Relaxed structures from a DFT study of a neutral Bi atom on As's site in clean GaAs(001)-c(4×4)β

They can include metastable forms and reference structures, such as a clean host or a free molecule. Learned potentials proposed many of the starting structures, and made any amorphous part.

A slab (As61BiGa48H12), relaxed in r2SCAN+rVV10 with the first 28 atoms held:
122
Lattice="11.2954 0 0 0 11.2954 0 0 0 32.5" pbc="T T F"
H 3.413 0.589 6
H 9.061 0.589 6
H 5.058 2.235 6
H 10.706 2.235 6
H 0.589 3.413 6
H 6.237 3.413 6
H 3.413 6.237 6
H 9.061 6.237 6
H 5.058 7.882 6
H 10.706 7.882 6
H 0.589 9.061 6
H 6.237 9.061 6
As 4.236 1.412 6.994
As 9.883 1.412 6.994
As 1.412 4.236 6.994
As 7.06 4.236 6.994
As 4.236 7.06 6.994
As 9.883 7.06 6.994
As 1.412 9.883 6.994
As 7.06 9.883 6.994
Ga 0 0 8.406
Ga 5.648 0 8.406
Ga 2.824 2.824 8.406
Ga 8.472 2.824 8.406
Ga 0 5.648 8.406
Ga 5.648 5.648 8.406
Ga 2.824 8.472 8.406
Ga 8.472 8.472 8.406
As 1.423 1.373 9.818
As 7.071 1.373 9.815
As 4.197 4.246 9.822
As 9.845 4.247 9.815
As 1.423 7.021 9.817
As 7.07 7.021 9.816
As 4.197 9.894 9.815
As 9.845 9.894 9.822
Ga 5.613 2.781 11.199
Ga 11.257 2.788 11.195
Ga 5.609 8.433 11.193
Ga 11.26 8.432 11.201
Ga 2.747 5.575 11.268
Ga 8.398 5.574 11.259
Ga 2.75 11.219 11.262
Ga 8.394 11.225 11.265
As 4.194 1.358 12.62
As 9.835 1.375 12.62
As 4.193 7.019 12.62
As 9.837 7.01 12.62
As 1.339 4.17 12.667
As 6.999 4.168 12.661
As 1.351 9.815 12.667
As 6.987 9.818 12.661
Ga 2.782 2.759 14.042
Ga 5.589 5.599 14.044
Ga 8.424 8.414 14.043
Ga 11.231 11.254 14.042
Ga 8.434 2.775 14.064
Ga 11.224 5.598 14.064
Ga 2.789 8.414 14.064
Ga 5.579 11.237 14.064
As 1.362 1.355 15.449
As 4.18 4.184 15.45
As 9.826 9.835 15.45
As 7.01 1.355 15.453
As 9.827 4.19 15.505
As 1.362 7.003 15.458
As 7.01 7.003 15.452
As 4.179 9.828 15.505
Ga 5.591 2.764 16.854
Ga 11.271 2.762 16.887
Ga 2.76 5.578 16.865
Ga 8.402 5.624 16.903
Ga 5.609 8.386 16.894
Ga 11.251 8.432 16.856
Ga 2.74 11.248 16.896
Ga 8.42 11.246 16.863
As 9.864 1.325 18.278
As 4.15 1.393 18.278
As 1.389 4.173 18.311
As 6.978 4.181 18.276
As 4.152 6.975 18.295
As 9.862 7.038 18.295
As 1.324 9.834 18.311
As 7.03 9.827 18.276
Ga 8.507 2.833 19.612
Ga 5.504 11.177 19.612
Ga 5.51 5.514 19.717
Ga 11.276 5.61 19.697
Ga 2.735 8.4 19.697
Ga 8.501 8.496 19.717
Ga 2.769 2.767 19.785
Ga 11.242 11.242 19.785
As 7.006 7.004 20.917
As 9.922 4.146 21.066
As 4.088 9.865 21.066
As 1.358 1.357 21.179
Bi 7.006 1.357 21.235
As 1.358 7.005 21.154
As 4.117 4.173 21.305
As 9.893 9.838 21.305
Ga 8.401 5.581 22.252
Ga 5.61 8.429 22.251
Ga 11.264 2.774 22.629
Ga 2.747 11.236 22.63
Ga 2.556 5.524 22.67
Ga 0.159 8.486 22.669
Ga 5.355 2.665 22.849
Ga 8.656 0.049 22.851
As 7.048 4.321 23.83
As 9.694 6.934 23.789
As 4.317 7.075 23.789
As 6.963 9.688 23.83
As 1.281 4.115 24.216
As 1.435 9.894 24.216
As 3.983 1.248 24.306
As 10.029 1.466 24.306
As 8.816 3.373 25.329
As 10.639 5.214 25.307
As 6.093 6.116 25.273
As 7.919 7.894 25.273
As 3.373 8.796 25.307
As 5.195 10.637 25.329

A slab (As61BiGa48H12), relaxed in r2SCAN+rVV10 with the first 28 atoms held:
122
Lattice="11.2954 0 0 0 11.2954 0 0 0 32.5" pbc="T T F"
H 3.413 0.589 6
H 9.061 0.589 6
H 5.058 2.235 6
H 10.706 2.235 6
H 0.589 3.413 6
H 6.237 3.413 6
H 3.413 6.237 6
H 9.061 6.237 6
H 5.058 7.882 6
H 10.706 7.882 6
H 0.589 9.061 6
H 6.237 9.061 6
As 4.236 1.412 6.994
As 9.883 1.412 6.994
As 1.412 4.236 6.994
As 7.06 4.236 6.994
As 4.236 7.06 6.994
As 9.883 7.06 6.994
As 1.412 9.883 6.994
As 7.06 9.883 6.994
Ga 0 0 8.406
Ga 5.648 0 8.406
Ga 2.824 2.824 8.406
Ga 8.472 2.824 8.406
Ga 0 5.648 8.406
Ga 5.648 5.648 8.406
Ga 2.824 8.472 8.406
Ga 8.472 8.472 8.406
As 1.423 1.373 9.811
As 7.07 1.373 9.821
As 4.197 4.246 9.823
As 9.845 4.246 9.814
As 1.423 7.021 9.821
As 7.071 7.021 9.812
As 4.197 9.895 9.814
As 9.845 9.894 9.823
Ga 5.611 2.785 11.205
Ga 11.259 2.784 11.19
Ga 5.611 8.433 11.189
Ga 11.258 8.433 11.205
Ga 2.749 5.574 11.271
Ga 8.396 5.574 11.255
Ga 2.747 11.223 11.256
Ga 8.396 11.222 11.271
As 4.183 1.361 12.62
As 9.846 1.373 12.62
As 4.198 7.021 12.619
As 9.831 7.008 12.62
As 1.34 4.162 12.664
As 7 4.177 12.664
As 1.351 9.824 12.664
As 6.987 9.809 12.663
Ga 2.775 2.758 14.056
Ga 8.442 2.777 14.052
Ga 5.594 5.61 14.054
Ga 11.219 5.587 14.052
Ga 2.794 8.425 14.052
Ga 8.419 8.403 14.054
Ga 5.571 11.235 14.052
Ga 11.238 11.255 14.056
As 7.01 1.355 15.418
As 4.182 4.189 15.448
As 1.362 7.003 15.418
As 9.824 9.83 15.449
As 1.362 1.355 15.484
As 9.825 4.188 15.507
As 7.01 7.003 15.489
As 4.181 9.831 15.507
Ga 5.612 2.764 16.828
Ga 2.758 5.606 16.838
Ga 11.253 8.405 16.829
Ga 8.399 11.247 16.837
Ga 11.252 2.764 16.913
Ga 8.405 5.601 16.93
Ga 5.606 8.41 16.922
Ga 2.759 11.246 16.921
As 9.799 1.324 18.276
As 4.215 1.394 18.275
As 6.977 4.145 18.302
As 1.392 4.212 18.284
As 4.148 6.979 18.296
As 9.866 7.034 18.296
As 1.322 9.796 18.283
As 7.032 9.863 18.302
Ga 8.408 2.738 19.706
Ga 2.873 2.869 19.689
Ga 5.516 5.517 19.708
Ga 11.27 5.605 19.707
Ga 2.741 8.405 19.707
Ga 8.495 8.492 19.708
Ga 11.138 11.141 19.689
Ga 5.603 11.273 19.706
As 7.006 7.005 20.897
As 9.867 4.144 21.059
As 4.143 9.868 21.058
Bi 1.358 1.356 21.226
As 7.006 1.357 21.178
As 1.359 7.004 21.179
As 4.175 4.174 21.312
As 9.836 9.837 21.312
Ga 8.398 5.61 22.24
Ga 5.612 8.401 22.239
Ga 8.515 0.161 22.699
Ga 5.496 2.553 22.699
Ga 2.554 5.495 22.7
Ga 0.162 8.515 22.699
Ga 11.122 2.89 22.753
Ga 2.89 11.12 22.754
As 7.056 4.317 23.791
As 9.692 6.955 23.788
As 4.319 7.056 23.788
As 6.954 9.694 23.79
As 4.156 1.227 24.295
As 9.854 1.489 24.294
As 1.228 4.155 24.295
As 1.488 9.854 24.294
As 6.095 6.096 25.24
As 7.915 7.915 25.238
As 8.737 3.432 25.367
As 10.577 5.274 25.362
As 3.434 8.736 25.362
As 5.274 10.578 25.365

A slab (As61BiGa48H12), relaxed in r2SCAN+rVV10 with the first 28 atoms held:
122
Lattice="11.2954 0 0 0 11.2954 0 0 0 32.5" pbc="T T F"
H 3.413 0.589 6
H 9.061 0.589 6
H 5.058 2.235 6
H 10.706 2.235 6
H 0.589 3.413 6
H 6.237 3.413 6
H 3.413 6.237 6
H 9.061 6.237 6
H 5.058 7.882 6
H 10.706 7.882 6
H 0.589 9.061 6
H 6.237 9.061 6
As 4.236 1.412 6.994
As 9.883 1.412 6.994
As 1.412 4.236 6.994
As 7.06 4.236 6.994
As 4.236 7.06 6.994
As 9.883 7.06 6.994
As 1.412 9.883 6.994
As 7.06 9.883 6.994
Ga 0 0 8.406
Ga 5.648 0 8.406
Ga 2.824 2.824 8.406
Ga 8.472 2.824 8.406
Ga 0 5.648 8.406
Ga 5.648 5.648 8.406
Ga 2.824 8.472 8.406
Ga 8.472 8.472 8.406
As 1.422 1.372 9.817
As 7.069 1.378 9.818
As 4.201 4.245 9.821
As 9.841 4.249 9.813
As 1.424 7.022 9.82
As 7.073 7.017 9.813
As 4.195 9.894 9.815
As 9.847 9.895 9.822
Ga 5.608 2.782 11.209
Ga 11.248 2.785 11.187
Ga 5.608 8.425 11.184
Ga 11.261 8.435 11.208
Ga 2.756 5.576 11.264
Ga 8.399 5.576 11.264
Ga 2.748 11.219 11.264
Ga 8.399 11.232 11.264
As 4.186 1.357 12.629
As 9.84 1.375 12.629
As 1.337 4.168 12.641
As 4.197 7.019 12.627
As 9.837 7.013 12.627
As 6.989 9.811 12.637
As 6.998 4.174 12.671
As 1.352 9.819 12.677
Ga 2.748 2.757 14.036
Ga 11.245 5.596 14.047
Ga 8.422 8.43 14.039
Ga 5.581 11.212 14.043
Ga 8.431 2.777 14.069
Ga 5.595 5.606 14.062
Ga 2.793 8.414 14.072
Ga 11.239 11.259 14.064
As 7.01 1.318 15.427
As 4.143 4.186 15.427
As 1.362 1.355 15.492
As 9.858 4.191 15.485
As 1.364 7.003 15.463
As 7.012 7.039 15.465
As 4.181 9.83 15.514
As 9.827 9.836 15.461
Ga 5.487 2.663 16.761
Ga 8.507 5.706 16.848
Ga 11.255 2.768 16.928
Ga 2.756 5.582 16.881
Ga 5.608 8.415 16.934
Ga 11.27 8.447 16.868
Ga 2.748 11.23 16.935
Ga 8.423 11.246 16.881
As 9.868 1.295 18.327
As 4.152 1.364 18.325
Bi 6.981 4.138 18.337
As 1.389 4.178 18.331
As 4.12 7.012 18.315
As 9.9 7.068 18.319
As 1.327 9.832 18.335
As 7.031 9.864 18.32
Ga 11.272 5.597 19.725
Ga 2.731 8.424 19.728
Ga 8.499 8.505 19.725
Ga 5.601 11.269 19.722
Ga 8.528 2.629 19.848
Ga 2.765 2.77 19.801
Ga 5.39 5.605 19.841
Ga 11.257 11.228 19.806
As 7.001 7.037 20.958
As 9.944 4.115 21.131
As 4.119 9.898 21.08
As 7.009 1.312 21.243
As 1.358 1.361 21.208
As 1.358 7.001 21.201
As 9.861 9.862 21.317
As 4.098 4.148 21.361
Ga 8.413 5.589 22.256
Ga 5.604 8.453 22.29
Ga 2.768 11.245 22.642
Ga 8.523 0.118 22.745
Ga 5.492 2.57 22.711
Ga 11.287 2.773 22.698
Ga 2.535 5.495 22.746
Ga 0.142 8.514 22.699
As 7.062 4.304 23.798
As 9.695 6.939 23.806
As 4.301 7.077 23.8
As 6.943 9.708 23.859
As 4.083 1.268 24.243
As 1.445 9.921 24.233
As 9.927 1.448 24.259
As 1.27 4.108 24.315
As 6.081 6.087 25.247
As 8.784 3.37 25.326
As 10.602 5.214 25.345
As 7.905 7.889 25.271
As 3.366 8.8 25.327
As 5.19 10.642 25.352

A slab (As61BiGa48H12), relaxed in r2SCAN+rVV10 with the first 28 atoms held:
122
Lattice="11.2954 0 0 0 11.2954 0 0 0 32.5" pbc="T T F"
H 3.413 0.589 6
H 9.061 0.589 6
H 5.058 2.235 6
H 10.706 2.235 6
H 0.589 3.413 6
H 6.237 3.413 6
H 3.413 6.237 6
H 9.061 6.237 6
H 5.058 7.882 6
H 10.706 7.882 6
H 0.589 9.061 6
H 6.237 9.061 6
As 4.236 1.412 6.994
As 9.883 1.412 6.994
As 1.412 4.236 6.994
As 7.06 4.236 6.994
As 4.236 7.06 6.994
As 9.883 7.06 6.994
As 1.412 9.883 6.994
As 7.06 9.883 6.994
Ga 0 0 8.406
Ga 5.648 0 8.406
Ga 2.824 2.824 8.406
Ga 8.472 2.824 8.406
Ga 0 5.648 8.406
Ga 5.648 5.648 8.406
Ga 2.824 8.472 8.406
Ga 8.472 8.472 8.406
As 1.427 1.372 9.815
As 7.066 1.375 9.818
As 4.198 4.242 9.821
As 9.846 4.248 9.815
As 1.421 7.02 9.82
As 7.072 7.022 9.814
As 4.195 9.9 9.813
As 9.845 9.893 9.822
Ga 5.612 2.786 11.21
Ga 11.266 2.789 11.187
Ga 5.612 8.443 11.184
Ga 11.257 8.431 11.208
Ga 2.746 5.566 11.263
Ga 8.399 5.575 11.261
Ga 2.748 11.219 11.267
Ga 8.389 11.221 11.263
As 4.189 1.36 12.63
As 9.842 1.373 12.595
As 4.195 7.022 12.591
As 9.834 7.01 12.631
As 1.339 4.166 12.673
As 7.001 4.177 12.67
As 1.349 9.815 12.674
As 6.987 9.813 12.669
Ga 8.459 2.774 14.043
Ga 5.591 5.636 14.033
Ga 2.792 8.391 14.046
Ga 11.216 11.257 14.038
Ga 2.775 2.754 14.062
Ga 11.224 5.595 14.072
Ga 8.419 8.407 14.063
Ga 5.578 11.239 14.069
As 7.048 1.354 15.427
As 4.179 4.226 15.423
As 1.327 1.353 15.463
As 9.825 4.189 15.513
As 1.362 7 15.463
As 7.01 7.004 15.493
As 4.181 9.794 15.483
As 9.825 9.833 15.46
Ga 5.696 2.872 16.755
Ga 2.659 11.139 16.836
Ga 11.245 2.766 16.928
Ga 2.76 5.584 16.881
Ga 8.418 5.616 16.94
Ga 5.607 8.404 16.934
Ga 11.235 8.411 16.868
Ga 8.427 11.247 16.881
As 9.832 1.327 18.326
Bi 4.181 1.404 18.33
As 1.356 4.209 18.334
As 7.007 4.177 18.321
As 4.15 6.978 18.315
As 9.861 7.032 18.319
As 1.291 9.796 18.335
As 7.064 9.829 18.322
Ga 8.415 2.739 19.725
Ga 5.506 5.513 19.728
Ga 11.248 5.613 19.732
Ga 2.746 8.405 19.724
Ga 8.517 8.485 19.736
Ga 5.71 11.168 19.833
Ga 11.235 11.245 19.8
Ga 2.661 2.879 19.917
As 7.004 7.002 20.934
As 9.892 4.111 21.09
As 4.12 9.859 21.112
As 1.317 1.359 21.243
As 7.049 1.354 21.24
As 1.359 7.003 21.199
As 9.865 9.868 21.322
As 4.145 4.19 21.359
Ga 8.411 5.588 22.264
Ga 5.59 8.387 22.292
Ga 2.768 11.246 22.649
Ga 5.492 2.569 22.704
Ga 11.216 2.763 22.689
Ga 2.566 5.521 22.744
Ga 0.151 8.519 22.7
Ga 8.549 0.151 22.751
As 7.062 4.306 23.813
As 9.702 6.947 23.799
As 6.948 9.704 23.808
As 4.304 7.069 23.854
As 4.09 1.27 24.242
As 1.45 9.921 24.243
As 9.925 1.456 24.31
As 1.256 4.101 24.259
As 8.786 3.397 25.349
As 10.622 5.226 25.331
As 6.111 6.094 25.278
As 7.919 7.913 25.257
As 3.383 8.823 25.345
As 5.221 10.644 25.326

A slab (As61BiGa48H12), relaxed in r2SCAN+rVV10 with the first 28 atoms held:
122
Lattice="11.2954 0 0 0 11.2954 0 0 0 32.5" pbc="T T F"
H 3.413 0.589 6
H 9.061 0.589 6
H 5.058 2.235 6
H 10.706 2.235 6
H 0.589 3.413 6
H 6.237 3.413 6
H 3.413 6.237 6
H 9.061 6.237 6
H 5.058 7.882 6
H 10.706 7.882 6
H 0.589 9.061 6
H 6.237 9.061 6
As 4.236 1.412 6.994
As 9.883 1.412 6.994
As 1.412 4.236 6.994
As 7.06 4.236 6.994
As 4.236 7.06 6.994
As 9.883 7.06 6.994
As 1.412 9.883 6.994
As 7.06 9.883 6.994
Ga 0 0 8.406
Ga 5.648 0 8.406
Ga 2.824 2.824 8.406
Ga 8.472 2.824 8.406
Ga 0 5.648 8.406
Ga 5.648 5.648 8.406
Ga 2.824 8.472 8.406
Ga 8.472 8.472 8.406
As 1.422 1.373 9.824
As 7.072 1.373 9.804
As 4.196 4.243 9.826
As 9.845 4.246 9.82
As 1.425 7.02 9.803
As 7.07 7.021 9.819
As 4.197 9.895 9.82
As 9.847 9.895 9.826
Ga 5.609 2.762 11.193
Ga 11.256 2.788 11.206
Ga 5.611 8.432 11.199
Ga 11.283 8.435 11.192
Ga 2.726 5.57 11.258
Ga 8.396 5.575 11.265
Ga 2.751 11.22 11.272
Ga 8.4 11.244 11.259
As 4.188 1.358 12.64
As 9.842 1.376 12.641
As 6.999 4.138 12.647
As 4.159 7.02 12.602
As 9.872 7.008 12.6
As 6.989 9.846 12.648
As 1.337 4.165 12.684
As 1.354 9.82 12.684
Ga 5.487 5.505 13.969
Ga 8.528 8.506 13.969
Ga 2.757 2.739 14.076
Ga 8.432 2.771 14.088
Ga 11.225 5.597 14.087
Ga 2.788 8.415 14.087
Ga 5.582 11.241 14.088
Ga 11.256 11.273 14.077
As 1.362 1.355 15.515
As 7.01 1.355 15.481
As 4.149 4.155 15.478
As 9.855 4.158 15.535
As 1.362 7.003 15.481
Bi 7.011 7.002 15.519
As 4.152 9.86 15.535
As 9.858 9.864 15.479
Ga 5.59 2.762 16.886
Ga 11.265 2.753 16.949
Ga 2.756 5.584 16.895
Ga 11.255 8.427 16.887
Ga 8.421 11.249 16.895
Ga 2.747 11.258 16.958
Ga 8.511 5.495 17.077
Ga 5.503 8.515 17.066
As 9.832 1.325 18.345
As 4.183 1.393 18.345
As 6.978 4.105 18.378
As 1.392 4.179 18.352
As 4.11 6.98 18.371
As 9.906 7.033 18.372
As 1.323 9.829 18.352
As 7.031 9.902 18.378
Ga 5.51 5.511 19.747
Ga 8.502 8.499 19.747
Ga 5.599 0.003 19.771
Ga 8.412 2.712 19.772
Ga 2.774 2.77 19.814
Ga 0.001 5.601 19.772
Ga 2.716 8.409 19.771
Ga 11.238 11.24 19.814
As 7.006 7.005 20.94
As 9.899 4.112 21.096
As 4.112 9.899 21.096
As 1.359 1.357 21.208
As 7.006 1.357 21.254
As 4.148 4.147 21.33
As 1.359 7.004 21.254
As 9.864 9.864 21.331
Ga 8.418 5.59 22.269
Ga 5.594 8.42 22.268
Ga 8.523 0.136 22.734
Ga 5.489 2.579 22.733
Ga 11.249 2.762 22.66
Ga 2.581 5.487 22.734
Ga 0.136 8.522 22.733
Ga 2.763 11.247 22.661
As 7.068 4.31 23.819
As 9.7 6.943 23.816
As 4.313 7.067 23.816
As 6.944 9.7 23.818
As 4.083 1.268 24.261
As 9.929 1.447 24.261
As 1.27 4.082 24.262
As 1.447 9.927 24.261
As 8.802 3.378 25.336
As 10.633 5.208 25.33
As 6.101 6.101 25.269
As 7.911 7.909 25.268
As 3.38 8.801 25.33
As 5.211 10.633 25.335

A slab (As61BiGa48H12), relaxed in r2SCAN+rVV10 with the first 28 atoms held:
122
Lattice="11.2954 0 0 0 11.2954 0 0 0 32.5" pbc="T T F"
H 3.413 0.589 6
H 9.061 0.589 6
H 5.058 2.235 6
H 10.706 2.235 6
H 0.589 3.413 6
H 6.237 3.413 6
H 3.413 6.237 6
H 9.061 6.237 6
H 5.058 7.882 6
H 10.706 7.882 6
H 0.589 9.061 6
H 6.237 9.061 6
As 4.236 1.412 6.994
As 9.883 1.412 6.994
As 1.412 4.236 6.994
As 7.06 4.236 6.994
As 4.236 7.06 6.994
As 9.883 7.06 6.994
As 1.412 9.883 6.994
As 7.06 9.883 6.994
Ga 0 0 8.406
Ga 5.648 0 8.406
Ga 2.824 2.824 8.406
Ga 8.472 2.824 8.406
Ga 0 5.648 8.406
Ga 5.648 5.648 8.406
Ga 2.824 8.472 8.406
Ga 8.472 8.472 8.406
As 1.42 1.373 9.82
As 7.07 1.373 9.825
As 4.197 4.246 9.827
As 9.845 4.248 9.798
As 1.423 7.021 9.826
As 7.071 7.024 9.817
As 4.196 9.897 9.798
As 9.845 9.894 9.829
Ga 5.608 2.786 11.213
Ga 11.235 2.786 11.184
Ga 8.418 5.577 11.247
Ga 11.26 8.432 11.215
Ga 5.612 8.457 11.179
Ga 2.746 11.199 11.249
Ga 2.75 5.572 11.278
Ga 8.396 11.224 11.281
As 4.188 1.324 12.607
As 9.839 1.373 12.64
As 7.032 4.175 12.649
As 9.835 7.011 12.637
As 4.195 7.058 12.601
As 1.304 4.167 12.652
As 1.35 9.818 12.684
As 6.989 9.814 12.679
Ga 2.669 2.651 13.974
Ga 5.696 5.718 13.971
Ga 8.435 2.776 14.086
Ga 11.218 5.596 14.087
Ga 2.791 8.42 14.086
Ga 8.438 8.422 14.076
Ga 5.579 11.234 14.086
Ga 11.223 11.241 14.077
As 1.329 1.325 15.514
As 7.042 1.322 15.479
Bi 4.18 4.191 15.481
As 9.823 4.189 15.532
As 1.328 7.037 15.48
As 7.041 7.036 15.515
As 4.182 9.83 15.532
As 9.826 9.834 15.482
Ga 11.244 2.77 16.945
Ga 11.236 8.445 16.894
Ga 8.437 11.232 16.902
Ga 5.695 2.659 16.993
Ga 8.407 5.6 16.959
Ga 2.65 5.692 17.005
Ga 5.604 8.414 16.95
Ga 2.763 11.24 16.953
As 9.832 1.329 18.348
As 9.862 7.032 18.337
As 7.028 9.86 18.344
As 4.183 1.356 18.378
As 7.014 4.146 18.378
As 1.35 4.181 18.387
As 4.147 7.018 18.373
As 1.326 9.832 18.354
Ga 5.505 5.508 19.745
Ga 8.498 8.498 19.744
Ga 8.437 2.742 19.774
Ga 2.772 2.771 19.818
Ga 11.239 5.6 19.773
Ga 2.743 8.436 19.774
Ga 5.596 11.244 19.772
Ga 11.242 11.246 19.815
As 7.002 7.004 20.942
As 9.895 4.115 21.138
As 4.113 9.898 21.137
As 1.359 1.36 21.217
As 7.007 1.353 21.217
As 1.352 7.008 21.218
As 4.146 4.147 21.33
As 9.863 9.865 21.324
Ga 8.402 5.594 22.286
Ga 5.594 8.407 22.284
Ga 8.52 0.143 22.72
Ga 5.492 2.567 22.718
Ga 11.259 2.761 22.68
Ga 2.566 5.492 22.719
Ga 0.141 8.522 22.719
Ga 2.759 11.259 22.681
As 7.057 4.304 23.827
As 9.699 6.948 23.817
As 4.304 7.06 23.823
As 6.946 9.702 23.819
As 4.092 1.277 24.27
As 9.921 1.443 24.264
As 1.276 4.094 24.271
As 1.44 9.921 24.264
As 8.8 3.378 25.336
As 10.628 5.213 25.333
As 6.095 6.098 25.276
As 7.909 7.91 25.272
As 3.376 8.8 25.333
As 5.21 10.63 25.335

A slab (As61BiGa48H12), relaxed in r2SCAN+rVV10 with the first 28 atoms held:
122
Lattice="11.2954 0 0 0 11.2954 0 0 0 32.5" pbc="T T F"
H 3.413 0.589 6
H 9.061 0.589 6
H 5.058 2.235 6
H 10.706 2.235 6
H 0.589 3.413 6
H 6.237 3.413 6
H 3.413 6.237 6
H 9.061 6.237 6
H 5.058 7.882 6
H 10.706 7.882 6
H 0.589 9.061 6
H 6.237 9.061 6
As 4.236 1.412 6.994
As 9.883 1.412 6.994
As 1.412 4.236 6.994
As 7.06 4.236 6.994
As 4.236 7.06 6.994
As 9.883 7.06 6.994
As 1.412 9.883 6.994
As 7.06 9.883 6.994
Ga 0 0 8.406
Ga 5.648 0 8.406
Ga 2.824 2.824 8.406
Ga 8.472 2.824 8.406
Ga 0 5.648 8.406
Ga 5.648 5.648 8.406
Ga 2.824 8.472 8.406
Ga 8.472 8.472 8.406
As 1.423 1.373 9.821
As 7.068 1.373 9.824
As 4.197 4.248 9.806
As 9.845 4.246 9.819
As 1.423 7.023 9.823
As 7.07 7.021 9.819
As 4.197 9.894 9.822
As 9.844 9.897 9.805
Ga 5.588 2.783 11.193
Ga 11.255 2.788 11.202
Ga 5.611 8.433 11.203
Ga 11.261 8.456 11.192
Ga 2.768 5.577 11.259
Ga 8.399 5.572 11.265
Ga 2.749 11.222 11.271
Ga 8.393 11.202 11.259
As 9.841 1.338 12.606
As 4.187 1.36 12.64
As 6.963 4.174 12.647
As 4.197 7.021 12.636
As 9.833 7.047 12.601
As 1.371 4.168 12.652
As 1.354 9.82 12.683
As 6.986 9.811 12.68
Ga 8.331 2.672 13.98
Ga 0.026 5.702 13.979
Ga 2.776 2.758 14.079
Ga 5.588 5.608 14.079
Ga 2.807 8.432 14.084
Ga 8.422 8.408 14.078
Ga 5.564 11.223 14.084
Ga 11.239 11.253 14.079
As 1.393 1.324 15.513
As 6.978 1.325 15.481
As 4.179 4.187 15.477
Bi 9.822 4.192 15.545
As 1.393 7.034 15.481
As 6.979 7.034 15.515
As 4.182 9.83 15.534
As 9.826 9.833 15.477
Ga 5.584 2.768 16.885
Ga 2.763 5.581 16.894
Ga 11.249 8.433 16.886
Ga 8.424 11.243 16.894
Ga 5.591 8.426 16.955
Ga 2.777 11.228 16.958
Ga 0.062 2.66 17.058
Ga 8.294 5.712 17.078
As 4.183 1.393 18.344
As 4.148 6.979 18.336
As 7.033 9.863 18.342
As 9.833 1.287 18.379
As 6.936 4.149 18.377
As 1.43 4.179 18.387
As 9.862 7.075 18.37
As 1.323 9.828 18.352
Ga 8.413 2.743 19.74
Ga 11.266 5.6 19.741
Ga 2.741 8.407 19.738
Ga 5.601 11.272 19.738
Ga 2.798 2.768 19.845
Ga 5.479 5.51 19.776
Ga 8.504 8.53 19.776
Ga 11.24 11.216 19.845
As 7.003 7.008 20.94
As 9.895 4.116 21.09
As 4.115 9.896 21.086
As 1.361 1.355 21.218
As 7.007 1.359 21.211
As 1.357 7.004 21.212
As 4.146 4.147 21.369
As 9.864 9.866 21.369
Ga 8.415 5.593 22.267
Ga 5.592 8.422 22.268
Ga 8.515 0.158 22.729
Ga 5.503 2.565 22.73
Ga 11.245 2.766 22.659
Ga 2.558 5.495 22.73
Ga 0.15 8.508 22.73
Ga 2.769 11.241 22.66
As 7.073 4.305 23.817
As 9.704 6.938 23.814
As 4.304 7.07 23.811
As 6.941 9.709 23.813
As 4.093 1.26 24.258
As 9.919 1.458 24.262
As 1.259 4.091 24.262
As 1.455 9.916 24.258
As 8.798 3.385 25.344
As 10.626 5.213 25.339
As 6.098 6.101 25.256
As 7.911 7.912 25.256
As 3.385 8.797 25.336
As 5.214 10.628 25.339
